Relaxed structures: Pmn21 Ag3AsS4(010) on I4/mmm Cs2HgO2(101)

2 cells of Ag3AsS4(010) on 3 of Cs2HgO2(101), with [10-1] along [1-3-1]; the film is strained by −0.3% and −1.5% in the plane and +1.2% along its normal. The learned potential PET-MAD placed the film on the substrate, for up to three pairs of terminations. DFT then relaxed up to 6 Å on each side of the interface, with the rest of the substrate held and the rest of the film rigid, and the same atoms of each slab alone.

The interface (48 Ag, 16 As, 30 Cs, 15 Hg, 30 O and 64 S atoms), relaxed in r2SCAN+rVV10:
203
Lattice="-6.5365 -7.6083 0 6.5365 -7.6083 0 0 0 64" pbc="T T F"
Cs 0.001 -14.709 7.721
Cs -2.178 -7.101 7.721
Cs 2.18 -7.101 7.721
O 0.005 -12.147 8.759
O -2.174 -4.539 8.759
O 2.184 -4.539 8.759
Hg -0.001 -10.217 9.028
Hg -2.18 -2.608 9.028
Hg 2.178 -2.608 9.028
O -4.364 -8.262 9.373
O -0.006 -8.262 9.373
O 4.351 -8.262 9.373
Cs -4.362 -5.48 10.54
Cs -0.004 -5.48 10.54
Cs 4.354 -5.48 10.54
Cs -2.181 -8.531 11.834
Cs 2.177 -8.531 11.834
Cs -0.002 -0.923 11.834
O 0 -13.373 12.729
O -2.179 -5.765 12.729
O 2.179 -5.765 12.729
Hg 0 -11.473 13.297
Hg -2.179 -3.864 13.297
Hg 2.179 -3.864 13.297
O -4.358 -9.572 13.865
O 0 -9.572 13.865
O 4.358 -9.572 13.865
Cs -4.358 -6.785 14.698
Cs 0 -6.785 14.698
Cs 4.358 -6.785 14.698
Cs -2.179 -9.8 16.071
Cs 2.179 -9.8 16.071
Cs 0 -2.192 16.071
O 0 -14.621 16.904
O -2.179 -7.013 16.904
O 2.179 -7.013 16.904
Hg 0 -12.721 17.472
Hg -2.179 -5.112 17.472
Hg 2.179 -5.112 17.472
O 0 -10.82 18.041
O -2.179 -3.212 18.041
O 2.179 -3.212 18.041
Cs -4.358 -8.033 18.874
Cs 0 -8.033 18.874
Cs 4.358 -8.033 18.874
Cs -2.179 -11.048 20.246
Cs 2.179 -11.048 20.246
Cs 0 -3.44 20.246
O -2.179 -8.261 21.08
O 2.179 -8.261 21.08
O 0 -0.652 21.08
Hg 0 -13.969 21.648
Hg -2.179 -6.36 21.648
Hg 2.179 -6.36 21.648
O 0.002 -12.077 22.171
O -2.187 -4.466 22.162
O 2.186 -4.465 22.163
Cs -4.353 -9.285 23.078
Cs 0.016 -9.312 23.119
Cs 4.345 -9.302 23.116
Cs -2.145 -12.359 24.4
Cs -0.018 -4.737 24.355
Cs 2.17 -12.35 24.451
O -2.099 -9.551 25.425
O -0.049 -1.896 25.392
O 2.185 -9.614 25.532
Hg -2.124 -7.613 25.827
Hg 2.171 -7.663 25.858
Hg 6.507 -7.583 25.867
O -2.147 -5.69 26.139
O 2.156 -5.728 26.082
O -0.011 -13.281 26.254
Cs 2.171 -3.044 26.932
Cs -2.118 -3.096 27.21
Cs -0.002 -10.685 27.301
S 2.403 -12.321 29.884
S -4.09 -8.767 29.94
S 2.36 -8.784 29.87
S 2.405 -4.735 29.959
Ag 0.193 -12.723 30.819
Ag 0.222 -0.773 30.845
Ag 0.152 -8.491 30.891
Ag 0.155 -4.963 30.873
As 3.003 -10.541 31.037
S -1.319 -2.878 31.041
As -3.506 -10.562 31.081
S -1.297 -10.596 31.077
Ag 2.604 -6.794 31.429
Ag -3.873 -6.713 31.45
S 5.243 -6.751 31.919
S -1.258 -6.725 31.904
S 2.044 -10.527 33.039
S 2.05 -2.913 33.072
Ag -0.578 -10.526 33.527
Ag -0.589 -2.923 33.494
As -0.283 -14.337 33.886
S -4.623 -6.717 33.865
As -0.28 -6.727 33.885
S 1.916 -6.731 33.861
Ag -3.42 -8.908 34.645
Ag 3.116 -8.934 34.64
Ag -3.425 -4.512 34.64
Ag 3.111 -4.533 34.644
S -0.969 -12.578 34.982
S -0.966 -8.485 34.989
S 5.571 -8.485 34.989
S -0.969 -4.969 34.982
S 2.301 -12.291 37.082
S -4.236 -8.775 37.081
S 2.3 -8.775 37.081
S 2.301 -4.683 37.082
Ag -0.149 -12.691 37.415
Ag -0.141 -8.371 37.42
Ag -0.149 -5.083 37.415
Ag -0.141 -0.763 37.42
As -3.559 -10.533 38.211
S -1.376 -10.532 38.23
As 2.978 -10.532 38.211
S -1.376 -2.924 38.23
Ag -3.829 -6.728 38.497
Ag 2.707 -6.728 38.497
S -1.249 -6.729 38.93
S 5.287 -6.729 38.93
S 2.021 -10.531 40.185
S 2.021 -2.922 40.185
Ag -0.559 -10.529 40.616
Ag -0.559 -2.921 40.616
As -0.291 -14.337 40.903
S -4.645 -6.728 40.883
As -0.291 -6.728 40.903
S 1.892 -6.728 40.883
Ag -3.413 -8.885 41.699
Ag 3.123 -8.885 41.699
Ag -3.414 -4.57 41.695
Ag 3.123 -4.57 41.695
S -0.969 -12.578 42.029
S -0.966 -8.485 42.036
S 5.571 -8.485 42.036
S -0.969 -4.969 42.029
S 2.301 -12.291 44.129
S -4.236 -8.775 44.128
S 2.3 -8.775 44.128
S 2.301 -4.683 44.129
Ag -0.149 -12.691 44.462
Ag -0.141 -8.371 44.467
Ag -0.149 -5.083 44.462
Ag -0.141 -0.763 44.467
As -3.559 -10.533 45.258
S -1.376 -10.532 45.278
As 2.978 -10.532 45.258
S -1.376 -2.924 45.278
Ag -3.829 -6.728 45.544
Ag 2.707 -6.728 45.544
S -1.249 -6.729 45.977
S 5.287 -6.729 45.977
S 2.021 -10.531 47.233
S 2.021 -2.922 47.233
Ag -0.559 -10.529 47.663
Ag -0.559 -2.921 47.663
S -4.645 -6.728 47.93
S 1.892 -6.728 47.93
As -0.291 -14.337 47.95
As -0.291 -6.728 47.95
Ag -3.413 -8.885 48.746
Ag 3.123 -8.885 48.746
Ag -3.414 -4.57 48.742
Ag 3.123 -4.57 48.742
S -0.969 -12.578 49.077
S -0.966 -8.485 49.083
S 5.571 -8.485 49.083
S -0.969 -4.969 49.077
S 2.301 -12.291 51.176
S -4.236 -8.775 51.175
S 2.3 -8.775 51.175
S 2.301 -4.683 51.176
Ag -0.149 -12.691 51.509
Ag -0.141 -8.371 51.514
Ag -0.149 -5.083 51.509
Ag -0.141 -0.763 51.514
As -3.549 -10.533 52.269
S -1.362 -10.533 52.304
As 2.988 -10.533 52.269
S -1.362 -2.925 52.304
Ag -3.826 -6.73 52.695
Ag 2.71 -6.73 52.695
S -1.198 -6.727 53.087
S 5.339 -6.727 53.087
S 1.977 -10.532 54.222
S 1.977 -2.923 54.222
Ag -0.648 -10.525 54.748
Ag -0.648 -2.917 54.748
As -0.265 -14.333 55.105
S -4.611 -6.73 55.119
As -0.265 -6.724 55.105
S 1.926 -6.73 55.119
Ag -3.116 -8.83 55.266
Ag 3.421 -8.83 55.266
Ag -3.119 -4.631 55.26
Ag 3.418 -4.631 55.26
S -0.917 -12.579 56.235
S -0.916 -8.475 56.242
S 5.621 -8.475 56.242
S -0.917 -4.971 56.235

The strained slab of Pmn21 Ag3AsS4(010) alone (48 Ag, 16 As and 64 S atoms), relaxed in r2SCAN+rVV10:
128
Lattice="-6.5365 -7.6083 0 6.5365 -7.6083 0 0 0 40.32" pbc="T T F"
S 2.379 -12.293 7.002
S -4.156 -8.754 7.006
S 2.372 -8.753 7.007
S 2.37 -4.685 7.004
Ag 0.17 -12.626 7.973
Ag 0.157 -8.454 7.982
Ag 0.158 -4.998 7.979
Ag 0.169 -0.826 7.976
As -3.534 -10.526 8.125
S -1.338 -10.539 8.149
As 3.002 -10.523 8.124
S -1.338 -2.911 8.149
Ag -3.916 -6.718 8.511
Ag 2.611 -6.718 8.508
S -1.28 -6.724 9.025
S 5.252 -6.724 9.028
S 2.05 -10.526 10.132
S 2.05 -2.916 10.133
Ag -0.591 -10.522 10.576
Ag -0.591 -2.915 10.576
As -0.273 -14.33 10.98
S -4.622 -6.722 10.957
As -0.273 -6.722 10.979
S 1.915 -6.724 10.956
Ag -3.404 -8.925 11.715
Ag 3.133 -8.928 11.715
Ag -3.408 -4.518 11.714
Ag 3.127 -4.52 11.714
S -0.951 -12.571 12.074
S -0.948 -8.479 12.08
S 5.589 -8.479 12.08
S -0.951 -4.963 12.074
S 2.319 -12.284 14.173
S -4.219 -8.768 14.173
S 2.318 -8.768 14.173
S 2.319 -4.676 14.173
Ag -0.132 -12.685 14.506
Ag -0.123 -8.365 14.512
Ag -0.132 -5.076 14.506
Ag -0.123 -0.756 14.512
As -3.541 -10.526 15.302
S -1.359 -10.526 15.322
As 2.995 -10.526 15.302
S -1.359 -2.917 15.322
Ag -3.812 -6.722 15.589
Ag 2.725 -6.722 15.589
S -1.232 -6.723 16.022
S 5.305 -6.723 16.022
S 2.038 -10.524 17.277
S 2.038 -2.916 17.277
Ag -0.541 -10.523 17.708
Ag -0.541 -2.914 17.708
As -0.273 -14.33 17.995
S -4.627 -6.722 17.974
As -0.273 -6.722 17.995
S 1.91 -6.722 17.974
Ag -3.396 -8.879 18.791
Ag 3.141 -8.879 18.791
Ag -3.396 -4.563 18.787
Ag 3.14 -4.563 18.787
S -0.951 -12.571 19.121
S -0.948 -8.479 19.128
S 5.589 -8.479 19.128
S -0.951 -4.963 19.121
S 2.319 -12.284 21.221
S -4.219 -8.768 21.22
S 2.318 -8.768 21.22
S 2.319 -4.676 21.221
Ag -0.132 -12.685 21.554
Ag -0.123 -8.365 21.559
Ag -0.132 -5.076 21.554
Ag -0.123 -0.756 21.559
As -3.541 -10.526 22.35
As 2.995 -10.526 22.35
S -1.359 -10.526 22.369
S -1.359 -2.917 22.369
Ag -3.812 -6.722 22.636
Ag 2.725 -6.722 22.636
S -1.232 -6.723 23.069
S 5.305 -6.723 23.069
S 2.038 -10.524 24.324
S 2.038 -2.916 24.324
Ag -0.541 -10.523 24.755
Ag -0.541 -2.914 24.755
As -0.273 -14.33 25.042
S -4.627 -6.722 25.021
As -0.273 -6.722 25.042
S 1.91 -6.722 25.021
Ag -3.396 -8.879 25.838
Ag 3.141 -8.879 25.838
Ag -3.396 -4.563 25.834
Ag 3.14 -4.563 25.834
S -0.951 -12.571 26.168
S -0.948 -8.479 26.174
S 5.589 -8.479 26.174
S -0.951 -4.963 26.168
S 2.319 -12.284 28.268
S -4.219 -8.768 28.267
S 2.318 -8.768 28.267
S 2.319 -4.676 28.268
Ag -0.132 -12.685 28.601
Ag -0.123 -8.365 28.606
Ag -0.132 -5.076 28.601
Ag -0.123 -0.756 28.606
As -3.531 -10.527 29.361
S -1.345 -10.527 29.396
As 3.005 -10.527 29.361
S -1.345 -2.918 29.396
Ag -3.809 -6.724 29.786
Ag 2.728 -6.724 29.786
S -1.18 -6.721 30.179
S 5.357 -6.721 30.179
S 1.995 -10.525 31.314
S 1.995 -2.917 31.314
Ag -0.631 -10.519 31.84
Ag -0.631 -2.911 31.84
As -0.248 -14.326 32.196
S -4.593 -6.723 32.211
As -0.248 -6.718 32.196
S 1.943 -6.723 32.211
Ag -3.098 -8.823 32.358
Ag 3.438 -8.823 32.358
Ag -3.101 -4.624 32.352
Ag 3.436 -4.624 32.352
S -0.9 -12.573 33.327
S -0.898 -8.469 33.334
S 5.638 -8.469 33.334
S -0.9 -4.965 33.327
